Relaxed surfaces of ZrAlZn2 (P4/mmm)

Miller indices refer to the conventional cell with roughly a = 4.0 Å, c = 4.1 Å. A slab's termination, or an adsorbate's site, needn't be the most stable one. Unless it was free, the lattice is the bulk crystal's, which may come from another functional.

A (001) slab (4 Al, 8 Zn and 4 Zr atoms), relaxed in PBEsol with the first 8 atoms held:
16
Lattice="4.0016 0 0 0 4.0016 0 0 0 29.1606" pbc="T T F"
Zr 0 0 11.546
Al 2.001 2.001 11.546
Zn 2.001 0 13.569
Zn 0 2.001 13.569
Zr 0 0 15.592
Al 2.001 2.001 15.592
Zn 2.001 0 17.615
Zn 0 2.001 17.615
Zr 0 0 7.506
Al 2.001 2.001 7.607
Zn 2.001 0 9.513
Zn 0 2.001 9.513
Al 2.001 2.001 19.552
Zr 0 0 19.668
Zn 2.001 0 21.531
Zn 0 2.001 21.531

A (111) slab (7 Al, 14 Zn and 7 Zr atoms), relaxed in PBEsol:
28
Lattice="5.6591 0 0 2.8296 4.9372 0 0 0 28.9125" pbc="T T F"
Al 2.83 0.084 7.454
Zr 2.83 4.924 7.546
Zn 1.477 2.414 7.557
Zn 4.182 2.414 7.557
Zn 1.424 0.83 9.834
Zn 4.235 0.83 9.834
Zr 5.659 3.301 9.791
Al 2.83 3.333 9.858
Zr 2.83 1.701 12.146
Al 5.659 1.695 12.136
Zn 4.251 4.163 12.139
Zn 7.067 4.163 12.139
Al 2.83 0.072 14.456
Zr 5.659 0.072 14.456
Zn 4.244 2.541 14.456
Zn 7.074 2.541 14.456
Zn 1.422 0.918 16.774
Zn 4.238 0.918 16.774
Al 2.83 3.386 16.776
Zr 5.659 3.38 16.767
Al 5.659 1.749 19.055
Zr 2.83 1.781 19.122
Zn 4.254 4.252 19.079
Zn 7.064 4.252 19.079
Zr 5.659 0.157 21.366
Zn 4.307 2.667 21.356
Zn 7.012 2.667 21.356
Al 2.83 0.061 21.459

A (100) slab (4 Al, 8 Zn and 4 Zr atoms), relaxed in PBEsol with the first 8 atoms held:
16
Lattice="4.0016 0 0 0 4.0459 0 0 0 29.0056" pbc="T T F"
Zr 0 0 11.502
Zn 2.001 2.023 11.502
Al 2.001 0 13.502
Zn 0 2.023 13.502
Zr 0 0 15.503
Zn 2.001 2.023 15.503
Al 2.001 0 17.504
Zn 0 2.023 17.504
Zr 0 0 7.492
Zn 2.001 2.023 7.643
Al 2.001 0 9.49
Zn 0 2.023 9.478
Zr 0 0 19.502
Zn 2.001 2.023 19.488
Al 2.001 0 21.445
Zn 0 2.023 21.406

A (110) slab (12 Al, 24 Zn and 12 Zr atoms), relaxed in PBEsol:
48
Lattice="5.6591 0 0 0 8.0917 0 0 0 31.9774" pbc="T T F"
Zn 1.487 6.069 7.771
Zn 4.172 6.069 7.771
Al 2.83 0.054 8.853
Zr 0 4.048 8.934
Al 2.83 3.991 8.853
Zr 0 8.089 8.934
Zn 1.436 2.023 10.226
Zn 4.223 2.023 10.226
Zn 1.399 6.069 10.406
Zn 4.26 6.069 10.406
Al 0 0.031 11.748
Zr 2.83 0.013 11.75
Al 0 4.015 11.748
Zr 2.83 4.032 11.75
Zn 1.415 2.023 13.155
Zn 4.244 2.023 13.155
Zn 1.406 6.069 13.16
Zn 4.253 6.069 13.16
Zr 0 0.002 14.58
Zr 0 4.044 14.58
Al 2.83 4.049 14.573
Al 2.83 8.089 14.573
Zn 1.415 2.023 15.991
Zn 4.244 2.023 15.991
Zn 1.415 6.069 15.987
Zn 4.244 6.069 15.987
Al 0 0.003 17.404
Al 0 4.043 17.404
Zr 2.83 4.048 17.397
Zr 2.83 8.09 17.397
Zn 1.423 2.023 18.817
Zn 4.236 2.023 18.817
Zn 1.415 6.069 18.822
Zn 4.244 6.069 18.822
Zr 0 4.059 20.228
Al 2.83 4.077 20.229
Zr 0 8.078 20.228
Al 2.83 8.061 20.229
Zn 1.431 2.023 21.571
Zn 4.228 2.023 21.571
Zn 1.393 6.069 21.751
Zn 4.266 6.069 21.751
Zr 2.83 0.002 23.043
Zr 2.83 4.044 23.043
Al 0 4.1 23.124
Al 0 8.037 23.124
Zn 1.342 2.023 24.206
Zn 4.317 2.023 24.206

A (112) slab (7 Al, 14 Zn and 7 Zr atoms), relaxed in PBEsol with the first 12 atoms held:
28
Lattice="5.6591 0 0 0 6.9566 0 0 0 25.6966" pbc="T T F"
Zn 1.415 2.379 10.791
Zn 4.244 2.379 10.791
Zr 0 4.706 11.614
Al 2.83 4.706 11.614
Zn 1.415 0.077 12.437
Zn 4.244 0.077 12.437
Al 0 2.404 13.26
Zr 2.83 2.404 13.26
Zn 1.415 4.732 14.083
Zn 4.244 4.732 14.083
Zr 0 0.102 14.905
Al 2.83 0.102 14.905
Zn 1.31 6.877 7.646
Zn 4.349 6.877 7.646
Zr 0 2.286 8.343
Al 2.83 2.491 8.413
Zn 1.403 4.662 9.034
Zn 4.256 4.662 9.034
Zr 2.83 0.067 9.978
Al 0 0.088 10.089
Zn 1.393 2.467 15.703
Zn 4.266 2.467 15.703
Zr 2.83 4.718 16.593
Al 0 4.83 16.605
Zn 1.409 0.197 17.361
Zn 4.25 0.197 17.361
Al 2.83 2.257 18.089
Zr 0 2.566 18.125

A (113) slab (9 Al, 18 Zn and 9 Zr atoms), relaxed in PBEsol:
36
Lattice="5.6591 0 0 2.8296 9.4036 0 0 0 24.7393" pbc="T T F"
Zr 2.828 9.325 7.544
Zn 4.343 4.642 7.644
Zn 6.976 4.643 7.644
Al 2.829 0.147 7.692
Zn 1.379 2.163 8.582
Zn 4.28 2.162 8.583
Al 2.83 6.814 8.678
Zr 5.659 6.886 8.692
Zn 4.213 8.972 9.947
Zn 7.103 8.973 9.947
Zr 2.83 4.287 9.963
Al 5.66 4.35 10.061
Al 2.829 1.72 11.109
Zr 5.659 1.751 11.123
Zn 4.23 6.456 11.147
Zn 7.089 6.457 11.147
Zn 1.415 3.888 12.37
Zn 4.244 3.888 12.37
Al 2.83 8.59 12.37
Zr 5.659 8.59 12.37
Zn 1.4 1.319 13.593
Zn 4.258 1.32 13.592
Zr 2.83 6.025 13.616
Al 5.659 6.057 13.63
Al 2.829 3.427 14.678
Zr 5.659 3.49 14.777
Zn 4.215 8.207 14.792
Zn 7.105 8.208 14.792
Zr 2.829 0.89 16.047
Al 5.659 0.962 16.062
Zn 4.209 5.614 16.157
Zn 7.11 5.614 16.157
Al 5.66 7.629 17.048
Zn 1.513 3.134 17.096
Zn 4.145 3.135 17.096
Zr 2.831 7.855 17.195

A (212) slab (16 Al, 32 Zn and 16 Zr atoms), relaxed in PBEsol:
64
Lattice="5.6905 0 0 0.0626 16.9877 0 0 0 25.7229" pbc="T T F"
Zn 2.901 10.007 7.905
Zn 0.022 1.377 8.028
Zr 2.871 0.802 8.239
Al 2.621 7.58 8.237
Zr 0.043 9.296 8.247
Zn 0.55 15.977 8.157
Al 1.603 3.314 8.779
Zn 4.266 3.286 8.82
Zn 1.36 11.795 8.82
Al 4.45 11.824 8.767
Zr 0.123 5.786 9.446
Zn 2.977 5.415 9.492
Zn 5.727 13.969 9.512
Zr 2.89 14.254 9.464
Zn 4.461 16.475 10.148
Al 4.366 8.038 10.296
Zn 1.336 8.107 10.417
Al 1.721 16.592 10.41
Zn 2.947 1.945 10.844
Zr 2.891 10.381 10.813
Zn 5.722 10.434 10.843
Zr 0.106 1.886 10.851
Zn 1.501 4.264 11.48
Al 4.408 4.285 11.496
Al 1.526 12.76 11.484
Zn 4.322 12.764 11.493
Zn 0.065 6.587 12.208
Zr 2.899 6.612 12.206
Zr 0.155 15.105 12.203
Zn 3.007 15.072 12.222
Al 4.34 0.469 12.803
Zn 4.375 8.985 12.813
Zn 1.503 0.503 12.91
Al 1.538 9.019 12.92
Zn 0.123 2.901 13.514
Zr 2.979 2.876 13.517
Zr 0.095 11.371 13.519
Zn 2.934 11.404 13.501
Al 1.47 5.203 14.227
Zn 4.377 5.225 14.242
Zn 1.618 13.712 14.23
Al 4.415 13.716 14.239
Zn 2.931 7.544 14.879
Zr 0.082 7.602 14.872
Zn 0.219 16.042 14.88
Zr 3.05 16.095 14.91
Zn 4.543 1.382 15.306
Al 4.22 9.884 15.313
Al 1.512 1.451 15.427
Zn 1.48 10.001 15.575
Zn 2.902 4.074 16.231
Zn 0.214 12.507 16.211
Zr 0.065 3.702 16.277
Zr 3.051 12.222 16.258
Zn 1.613 6.202 16.903
Al 4.275 6.175 16.944
Zn 4.58 14.681 16.903
Al 1.491 14.652 16.955
Zr 0.145 0.192 17.476
Al 3.257 1.908 17.486
Zr 3.007 8.687 17.484
Zn 5.391 10.499 17.566
Zn 0.166 8.111 17.695
Zn 3.04 16.469 17.818

A (221) slab (8 Al, 16 Zn and 8 Zr atoms), relaxed in PBEsol:
32
Lattice="5.6591 0 0 2.8296 8.5722 0 0 0 25.6839" pbc="T T F"
Al 2.842 7.126 7.852
Zr 5.675 7.766 8.243
Zn 0.467 0.982 8.256
Zn 4.356 5.268 8.79
Zn 7.023 5.28 8.819
Al 5.651 3.14 9.438
Zr 2.821 2.781 9.457
Zn 4.341 0.524 10.178
Zn 1.646 0.429 10.423
Zr 2.922 6.71 10.829
Al 5.752 6.664 10.833
Zn 1.51 4.319 11.473
Zn 4.283 4.311 11.485
Al 2.922 1.995 12.198
Zr 5.75 1.971 12.182
Zn 7.133 8.168 12.78
Zn 4.304 8.125 12.904
Al 2.922 5.726 13.486
Zr 5.75 5.75 13.503
Zn 1.509 3.402 14.212
Zn 4.282 3.41 14.199
Zr 2.921 1.012 14.854
Al 5.751 1.057 14.851
Zn 7.305 7.294 15.26
Zn 4.342 7.197 15.506
Al 5.651 4.581 16.246
Zr 2.821 4.941 16.227
Zn 1.365 2.441 16.865
Zn 4.357 2.452 16.893
Zn 6.13 6.739 17.427
Zr 2.846 8.528 17.44
Al 2.843 0.595 17.832

A (211) slab (14 Al, 28 Zn and 14 Zr atoms), relaxed in PBEsol:
56
Lattice="5.6905 0 0 -0.1252 13.9127 0 0 0 26.4563" pbc="T T F"
Zn 1.394 0.031 7.651
Al 4.358 13.76 7.66
Zr 5.665 2.302 8.352
Zr 5.59 9.142 8.412
Zn 2.805 2.371 8.455
Zn 2.729 9.443 8.522
Al 1.46 4.644 9.047
Al 1.288 11.577 8.966
Zn 4.219 11.543 9.062
Zn 4.186 4.618 9.15
Zn -0.01 6.88 9.942
Zr 2.829 7.015 9.92
Zr 2.745 13.879 9.946
Zn 0.021 0.025 10.074
Zn 1.426 2.301 10.78
Al 4.284 2.28 10.798
Zn 1.33 9.234 10.817
Al 4.251 9.239 10.821
Zn 2.774 11.529 11.532
Zr 0 4.584 11.588
Zn 2.837 4.62 11.566
Zr -0.062 11.575 11.598
Al 1.414 6.905 12.396
Zn 4.244 6.899 12.399
Al 1.352 13.868 12.419
Zn 4.176 13.86 12.415
Zn 0.031 2.277 13.228
Zr 2.877 2.277 13.228
Zn -0.031 9.233 13.228
Zr 2.814 9.233 13.228
Zn 1.452 4.606 14.042
Al 4.276 4.598 14.038
Zn 1.384 11.567 14.057
Al 4.214 11.561 14.06
Zr -0.001 6.891 14.858
Zn 2.854 6.937 14.925
Zn 2.791 13.846 14.891
Zr -0.063 13.882 14.868
Al 1.377 9.226 15.636
Zn 4.298 9.232 15.639
Al 1.469 2.273 15.659
Zn 4.327 2.253 15.676
Zn 0.041 4.528 16.382
Zr 2.883 4.587 16.511
Zr 2.799 11.451 16.536
Zn -0.053 11.586 16.514
Zn 1.442 13.848 17.306
Zn 1.409 6.923 17.394
Al 4.168 13.822 17.41
Al 4.34 6.889 17.491
Zn 2.899 9.022 17.934
Zn 2.948 2.183 18.002
Zr 0.037 9.324 18.044
Zr 0.088 2.251 18.105
Zn 4.36 4.522 18.805
Al 1.27 4.706 18.796
